Relaxed point defects in Er3Cu3Sb4 (I-43d)

Each is one defect in a periodic cell, named by the atoms that it adds and removes. Nearby atoms may have rearranged, and its site needn't be the most stable one. Unless it was free, the lattice is the bulk crystal's, which may come from another functional.

One Sb vacancy (Cu18Er18Sb23, charge -3), relaxed in HSE06:
59
Lattice="0 -9.489 0 0 0 9.489 -14.2335 -4.7445 4.7445" pbc="T T T"
Sb -0.737 -5.468 0.745
Sb -3.138 -1.553 1.624
Er -5.905 -9.454 2.337
Cu -1.187 -9.386 2.313
Er -3.538 -4.687 2.336
Sb -3.162 -7.807 3.096
Sb -6.359 -6.341 3.075
Er -9.512 -7.105 3.505
Cu -4.755 -2.341 3.537
Er -0.08 -7.128 3.559
Sb -8.767 -10.245 3.935
Sb -10.298 -4.003 3.965
Sb -0.772 -3.961 3.998
Er -12.073 -10.806 4.572
Cu -7.122 -8.288 4.703
Cu -11.902 -5.916 4.726
Cu -2.393 -5.877 4.735
Er -7.149 -3.525 4.676
Er -2.368 -1.129 4.721
Cu -13.587 -13.64 5.391
Sb -5.517 -10.225 5.493
Sb -4.005 -3.941 5.486
Cu -9.532 -11.868 5.86
Er -4.749 -7.099 5.896
Er -14.201 -6.965 6.018
Cu 0.001 -2.321 5.958
Sb -11.094 -7.91 6.317
Sb -1.632 -7.825 6.348
Sb -7.887 -6.325 6.308
Er -10.812 -4.801 7.038
Cu -13.072 -9.475 7.094
Er -8.36 -9.476 7.056
Cu -3.544 -9.45 7.119
Cu -5.95 -4.699 7.073
Er -1.069 -4.81 7.183
Sb -11.197 -11.182 7.751
Sb -7.908 -3.093 7.817
Sb -1.599 -1.551 7.871
Cu -9.488 -7.079 8.252
Er -4.733 -2.332 8.292
Sb -5.495 -8.693 8.697
Sb -13.543 -5.44 8.737
Sb -3.98 -5.43 8.694
Cu -7.116 -10.642 9.427
Er -11.89 -8.274 9.43
Er -7.122 -5.919 9.446
Cu -11.884 -13.059 9.48
Er -2.098 -8.109 9.451
Cu -2.319 -3.478 9.491
Sb -8.743 -8.717 10.17
Sb -10.247 -5.488 10.22
Er -9.52 -11.857 10.606
Cu -4.697 -7.086 10.6
Sb -12.618 -11.052 11.046
Sb -6.375 -3.092 11.065
Cu -10.672 -9.459 11.79
Cu -8.313 -4.722 11.832
Er -13.132 -4.54 12.039
Sb -12.593 -7.841 12.565
